Relaxed surfaces of Fe2GaSiCo4 (P4/mmm)

Miller indices refer to the conventional cell with roughly a = 4.0 Å, c = 5.6 Å. A slab's termination, or an adsorbate's site, needn't be the most stable one. Unless it was free, the lattice is the bulk crystal's, which may come from another functional.

A (112) slab (20 Co, 10 Fe, 5 Ga and 5 Si atoms, net moment 55.3 μB), relaxed in r2SCAN:
40
Lattice="5.5919 0 0 0 8.0173 0 0 0 22.2263" pbc="T T F"
Ga 2.796 4.129 6.939
Si 0 0.104 7.124
Fe 2.796 0.128 7.098
Co 1.388 2.074 7.137
Co 4.204 2.074 7.137
Fe 0 4.149 7.149
Co 1.399 6.181 7.219
Co 4.193 6.181 7.219
Co 1.41 0.125 9.096
Co 4.182 0.125 9.096
Ga 0 2.153 9.132
Fe 2.796 2.174 9.074
Co 1.4 4.206 9.137
Co 4.192 4.206 9.137
Fe 0 6.182 9.11
Si 2.796 6.158 9.116
Fe 0 0.217 11.113
Ga 2.796 0.217 11.113
Co 1.401 2.264 11.146
Co 4.191 2.264 11.146
Si 0 4.226 11.113
Fe 2.796 4.226 11.113
Co 1.401 6.187 11.081
Co 4.191 6.187 11.081
Co 1.41 0.309 13.13
Co 4.182 0.309 13.13
Fe 0 2.269 13.116
Si 2.796 2.293 13.11
Co 1.4 4.246 13.089
Co 4.192 4.246 13.089
Ga 0 6.298 13.094
Fe 2.796 6.277 13.152
Co 1.399 2.27 15.008
Co 4.193 2.27 15.008
Si 0 0.33 15.102
Fe 2.796 0.306 15.128
Fe 0 4.302 15.077
Co 1.388 6.377 15.089
Co 4.204 6.377 15.089
Ga 2.796 4.322 15.288

A (112) slab with N added as an adsorbate (40 Co, 20 Fe, 10 Ga, 1 N and 10 Si atoms, net moment 110 μB), relaxed in r2SCAN with the first 48 atoms held:
81
Lattice="5.5919 8.0173 0 -5.5919 8.0173 0 0 0 22.2263" pbc="T T F"
Ga -2.796 4.129 5.689
Ga 2.796 4.129 5.689
Fe -2.796 8.145 5.848
Fe 2.796 8.145 5.848
Si 0 0.104 5.874
Co -1.388 2.074 5.887
Co 1.388 2.074 5.887
Fe 0 4.149 5.899
Si 0 8.121 5.874
Co -1.388 10.091 5.887
Co 1.388 10.091 5.887
Fe 0 12.166 5.899
Co -4.193 6.181 5.969
Co -1.399 6.181 5.969
Co 1.399 6.181 5.969
Co 4.193 6.181 5.969
Co -4.182 8.142 7.846
Co -1.41 8.142 7.846
Co 1.41 8.142 7.846
Co 4.182 8.142 7.846
Fe -2.796 10.192 7.824
Fe 2.796 10.192 7.824
Ga 0 2.153 7.882
Co -1.4 4.206 7.887
Co 1.4 4.206 7.887
Si -2.796 6.158 7.866
Fe 0 6.182 7.86
Si 2.796 6.158 7.866
Ga 0 10.171 7.882
Co -1.4 12.223 7.887
Co 1.4 12.223 7.887
Fe 0 14.199 7.86
Co -4.191 6.187 9.831
Co -1.401 6.187 9.831
Co 1.401 6.187 9.831
Co 4.191 6.187 9.831
Fe 0 0.217 9.863
Co -1.401 2.264 9.896
Co 1.401 2.264 9.896
Fe -2.796 4.226 9.863
Si 0 4.226 9.863
Fe 2.796 4.226 9.863
Ga -2.796 8.234 9.863
Fe 0 8.234 9.863
Ga 2.796 8.234 9.863
Co -1.401 10.281 9.896
Co 1.401 10.281 9.896
Si 0 12.243 9.863
Ga 0 6.301 11.818
Co -1.399 12.272 11.832
Co 1.399 12.272 11.832
Ga 0 14.321 11.842
Fe 0 2.27 11.871
Co -1.393 4.248 11.858
Co 1.393 4.248 11.858
Fe -2.796 6.273 11.896
Fe 2.796 6.273 11.896
Co -4.171 8.323 11.886
Co -1.408 8.321 11.89
Co 1.408 8.321 11.89
Co 4.171 8.323 11.886
Si -2.799 10.313 11.851
Fe 0 10.299 11.851
Si 2.799 10.313 11.851
Co -1.409 10.31 13.746
Co 1.409 10.31 13.746
Si 0 0.311 13.832
Co -1.4 2.263 13.77
Co 1.4 2.263 13.77
Co -4.197 6.372 13.835
Co 4.197 6.372 13.835
Si 0 8.468 13.814
Fe 0 12.333 13.831
Fe 0 4.204 13.904
Co -1.318 6.384 13.889
Co 1.318 6.384 13.889
Fe -2.773 8.323 13.876
Fe 2.773 8.323 13.876
Ga -2.827 4.327 14.013
Ga 2.827 4.327 14.013
N 0 5.693 14.885

A (112) slab with N added as an adsorbate (40 Co, 20 Fe, 10 Ga, 1 N and 10 Si atoms, net moment 110.4 μB), relaxed in r2SCAN with the first 48 atoms held:
81
Lattice="5.5919 8.0173 0 -5.5919 8.0173 0 0 0 22.2263" pbc="T T F"
Ga -2.796 4.129 5.689
Ga 2.796 4.129 5.689
Fe -2.796 8.145 5.848
Fe 2.796 8.145 5.848
Si 0 0.104 5.874
Co -1.388 2.074 5.887
Co 1.388 2.074 5.887
Fe 0 4.149 5.899
Si 0 8.121 5.874
Co -1.388 10.091 5.887
Co 1.388 10.091 5.887
Fe 0 12.166 5.899
Co -4.193 6.181 5.969
Co -1.399 6.181 5.969
Co 1.399 6.181 5.969
Co 4.193 6.181 5.969
Co -4.182 8.142 7.846
Co -1.41 8.142 7.846
Co 1.41 8.142 7.846
Co 4.182 8.142 7.846
Fe -2.796 10.192 7.824
Fe 2.796 10.192 7.824
Ga 0 2.153 7.882
Co -1.4 4.206 7.887
Co 1.4 4.206 7.887
Si -2.796 6.158 7.866
Fe 0 6.182 7.86
Si 2.796 6.158 7.866
Ga 0 10.171 7.882
Co -1.4 12.223 7.887
Co 1.4 12.223 7.887
Fe 0 14.199 7.86
Co -4.191 6.187 9.831
Co -1.401 6.187 9.831
Co 1.401 6.187 9.831
Co 4.191 6.187 9.831
Fe 0 0.217 9.863
Co -1.401 2.264 9.896
Co 1.401 2.264 9.896
Fe -2.796 4.226 9.863
Si 0 4.226 9.863
Fe 2.796 4.226 9.863
Ga -2.796 8.234 9.863
Fe 0 8.234 9.863
Ga 2.796 8.234 9.863
Co -1.401 10.281 9.896
Co 1.401 10.281 9.896
Si 0 12.243 9.863
Co -1.397 4.244 11.842
Ga -0.006 6.3 11.836
Si -2.796 10.317 11.816
Co 1.397 12.261 11.842
Ga 0.006 14.317 11.836
Fe -0.001 2.27 11.863
Co 1.405 4.238 11.856
Fe -2.796 6.286 11.906
Fe 2.796 6.282 11.888
Co -4.17 8.341 11.906
Co -1.422 8.341 11.906
Co 1.414 8.332 11.873
Co 4.178 8.332 11.873
Fe 0.001 10.288 11.863
Si 2.796 10.316 11.857
Co -1.405 12.256 11.856
Si -0.035 0.322 13.818
Co -1.391 2.267 13.754
Co 1.436 2.275 13.823
Fe 0.012 4.305 13.836
Co -4.211 6.374 13.846
Co -1.381 6.374 13.846
Co 1.381 6.373 13.821
Co 4.21 6.373 13.821
Si 0.035 8.339 13.818
Co -1.436 10.292 13.823
Co 1.391 10.284 13.754
Fe -0.012 12.322 13.836
Fe 2.796 8.336 13.873
Ga -2.796 4.318 14.02
Fe -2.796 8.256 13.975
Ga 2.796 4.423 14.053
N -2.796 9.842 14.901

A (112) slab with O added as an adsorbate (40 Co, 20 Fe, 10 Ga, 1 O and 10 Si atoms, net moment 111.5 μB), relaxed in r2SCAN with the first 48 atoms held:
81
Lattice="5.5919 8.0173 0 -5.5919 8.0173 0 0 0 22.2263" pbc="T T F"
Ga -2.796 4.129 5.689
Ga 2.796 4.129 5.689
Fe -2.796 8.145 5.848
Fe 2.796 8.145 5.848
Si 0 0.104 5.874
Co -1.388 2.074 5.887
Co 1.388 2.074 5.887
Fe 0 4.149 5.899
Si 0 8.121 5.874
Co -1.388 10.091 5.887
Co 1.388 10.091 5.887
Fe 0 12.166 5.899
Co -4.193 6.181 5.969
Co -1.399 6.181 5.969
Co 1.399 6.181 5.969
Co 4.193 6.181 5.969
Co -4.182 8.142 7.846
Co -1.41 8.142 7.846
Co 1.41 8.142 7.846
Co 4.182 8.142 7.846
Fe -2.796 10.192 7.824
Fe 2.796 10.192 7.824
Ga 0 2.153 7.882
Co -1.4 4.206 7.887
Co 1.4 4.206 7.887
Si -2.796 6.158 7.866
Fe 0 6.182 7.86
Si 2.796 6.158 7.866
Ga 0 10.171 7.882
Co -1.4 12.223 7.887
Co 1.4 12.223 7.887
Fe 0 14.199 7.86
Co -4.191 6.187 9.831
Co -1.401 6.187 9.831
Co 1.401 6.187 9.831
Co 4.191 6.187 9.831
Fe 0 0.217 9.863
Co -1.401 2.264 9.896
Co 1.401 2.264 9.896
Fe -2.796 4.226 9.863
Si 0 4.226 9.863
Fe 2.796 4.226 9.863
Ga -2.796 8.234 9.863
Fe 0 8.234 9.863
Ga 2.796 8.234 9.863
Co -1.401 10.281 9.896
Co 1.401 10.281 9.896
Si 0 12.243 9.863
Co -1.395 4.247 11.849
Co 1.395 4.247 11.849
Ga 0 6.294 11.84
Si -2.797 10.313 11.846
Fe 0 10.305 11.849
Si 2.797 10.313 11.846
Co -1.398 12.274 11.829
Co 1.398 12.274 11.829
Ga 0 14.323 11.835
Fe 0 2.278 11.87
Fe -2.782 6.277 11.915
Fe 2.782 6.277 11.915
Co -4.176 8.325 11.88
Co -1.407 8.323 11.888
Co 1.407 8.323 11.888
Co 4.176 8.325 11.88
Co -1.415 10.313 13.745
Co 1.415 10.313 13.745
Si 0 0.313 13.826
Co -1.399 2.273 13.757
Co 1.399 2.273 13.757
Co -4.206 6.372 13.832
Co 4.206 6.372 13.832
Si 0 8.492 13.793
Fe 0 12.336 13.825
Fe 0 4.21 13.941
Co -1.362 6.401 13.931
Co 1.362 6.401 13.931
Fe -2.791 8.332 13.86
Fe 2.791 8.332 13.86
Ga -2.833 4.322 14.004
Ga 2.833 4.322 14.004
O 0 5.719 15.041

A (112) slab with O added as an adsorbate (40 Co, 20 Fe, 10 Ga, 1 O and 10 Si atoms, net moment 110.5 μB), relaxed in r2SCAN with the first 48 atoms held:
81
Lattice="5.5919 8.0173 0 -5.5919 8.0173 0 0 0 22.2263" pbc="T T F"
Ga -2.796 4.129 5.689
Ga 2.796 4.129 5.689
Fe -2.796 8.145 5.848
Fe 2.796 8.145 5.848
Si 0 0.104 5.874
Co -1.388 2.074 5.887
Co 1.388 2.074 5.887
Fe 0 4.149 5.899
Si 0 8.121 5.874
Co -1.388 10.091 5.887
Co 1.388 10.091 5.887
Fe 0 12.166 5.899
Co -4.193 6.181 5.969
Co -1.399 6.181 5.969
Co 1.399 6.181 5.969
Co 4.193 6.181 5.969
Co -4.182 8.142 7.846
Co -1.41 8.142 7.846
Co 1.41 8.142 7.846
Co 4.182 8.142 7.846
Fe -2.796 10.192 7.824
Fe 2.796 10.192 7.824
Ga 0 2.153 7.882
Co -1.4 4.206 7.887
Co 1.4 4.206 7.887
Si -2.796 6.158 7.866
Fe 0 6.182 7.86
Si 2.796 6.158 7.866
Ga 0 10.171 7.882
Co -1.4 12.223 7.887
Co 1.4 12.223 7.887
Fe 0 14.199 7.86
Co -4.191 6.187 9.831
Co -1.401 6.187 9.831
Co 1.401 6.187 9.831
Co 4.191 6.187 9.831
Fe 0 0.217 9.863
Co -1.401 2.264 9.896
Co 1.401 2.264 9.896
Fe -2.796 4.226 9.863
Si 0 4.226 9.863
Fe 2.796 4.226 9.863
Ga -2.796 8.234 9.863
Fe 0 8.234 9.863
Ga 2.796 8.234 9.863
Co -1.401 10.281 9.896
Co 1.401 10.281 9.896
Si 0 12.243 9.863
Co -1.397 4.246 11.836
Co 1.4 4.244 11.843
Ga 0 6.298 11.838
Si 2.784 10.312 11.841
Co -1.398 12.27 11.836
Co 1.403 12.27 11.841
Fe 0.01 2.259 11.881
Fe -2.798 6.287 11.903
Fe 2.786 6.279 11.885
Co -4.185 8.327 11.894
Co -1.406 8.333 11.878
Co 1.408 8.326 11.883
Co 4.169 8.33 11.875
Si -2.794 10.306 11.856
Fe 0.004 10.295 11.859
Ga 0.009 14.324 11.853
Co -1.44 2.283 13.729
Co -1.385 10.311 13.739
Co 1.426 2.264 13.789
Fe 0.013 4.291 13.814
Co -1.367 6.368 13.831
Co 1.382 6.375 13.833
Co 4.182 6.381 13.812
Co 1.399 10.284 13.752
Fe 0.019 12.341 13.814
Si -0.155 0.355 13.905
Co -4.187 6.387 13.878
Fe -2.688 8.329 13.928
Fe 2.797 8.325 13.898
Si -0.016 8.358 13.85
Ga -2.798 4.327 14.013
Ga 2.799 4.336 14.01
O -4.368 8.343 14.904

A (112) slab (40 Co, 20 Fe, 10 Ga and 10 Si atoms, net moment 110.5 μB), relaxed in r2SCAN with the first 48 atoms held:
80
Lattice="5.5919 8.0173 0 -5.5919 8.0173 0 0 0 22.2263" pbc="T T F"
Ga -2.796 4.129 5.689
Ga 2.796 4.129 5.689
Fe -2.796 8.145 5.848
Fe 2.796 8.145 5.848
Si 0 0.104 5.874
Co -1.388 2.074 5.887
Co 1.388 2.074 5.887
Fe 0 4.149 5.899
Si 0 8.121 5.874
Co -1.388 10.091 5.887
Co 1.388 10.091 5.887
Fe 0 12.166 5.899
Co -4.193 6.181 5.969
Co -1.399 6.181 5.969
Co 1.399 6.181 5.969
Co 4.193 6.181 5.969
Co -4.182 8.142 7.846
Co -1.41 8.142 7.846
Co 1.41 8.142 7.846
Co 4.182 8.142 7.846
Fe -2.796 10.192 7.824
Fe 2.796 10.192 7.824
Ga 0 2.153 7.882
Co -1.4 4.206 7.887
Co 1.4 4.206 7.887
Si -2.796 6.158 7.866
Fe 0 6.182 7.86
Si 2.796 6.158 7.866
Ga 0 10.171 7.882
Co -1.4 12.223 7.887
Co 1.4 12.223 7.887
Fe 0 14.199 7.86
Co -4.191 6.187 9.831
Co -1.401 6.187 9.831
Co 1.401 6.187 9.831
Co 4.191 6.187 9.831
Fe 0 0.217 9.863
Co -1.401 2.264 9.896
Co 1.401 2.264 9.896
Fe -2.796 4.226 9.863
Si 0 4.226 9.863
Fe 2.796 4.226 9.863
Ga -2.796 8.234 9.863
Fe 0 8.234 9.863
Ga 2.796 8.234 9.863
Co -1.401 10.281 9.896
Co 1.401 10.281 9.896
Si 0 12.243 9.863
Co -1.401 4.247 11.84
Co 1.4 4.247 11.839
Ga 0 6.301 11.842
Co -1.401 12.264 11.839
Co 1.401 12.266 11.841
Ga -0.001 14.318 11.841
Fe -0.001 2.272 11.865
Fe -2.795 6.279 11.899
Fe 2.796 6.278 11.9
Co -4.181 8.328 11.88
Co -1.41 8.329 11.88
Co 1.411 8.329 11.879
Co 4.181 8.329 11.88
Si -2.796 10.312 11.857
Fe 0 10.289 11.866
Si 2.796 10.312 11.857
Si 0.002 0.332 13.845
Co -1.398 2.274 13.758
Co 1.399 2.276 13.756
Fe -0.002 4.306 13.825
Co -4.205 6.377 13.831
Co -1.389 6.381 13.837
Co 1.387 6.381 13.837
Co 4.204 6.382 13.839
Si 0 8.349 13.844
Co -1.399 10.292 13.759
Co 1.399 10.292 13.757
Fe -0.002 12.321 13.825
Fe -2.799 8.326 13.873
Fe 2.795 8.327 13.872
Ga -2.796 4.326 14.039
Ga 2.795 4.328 14.035
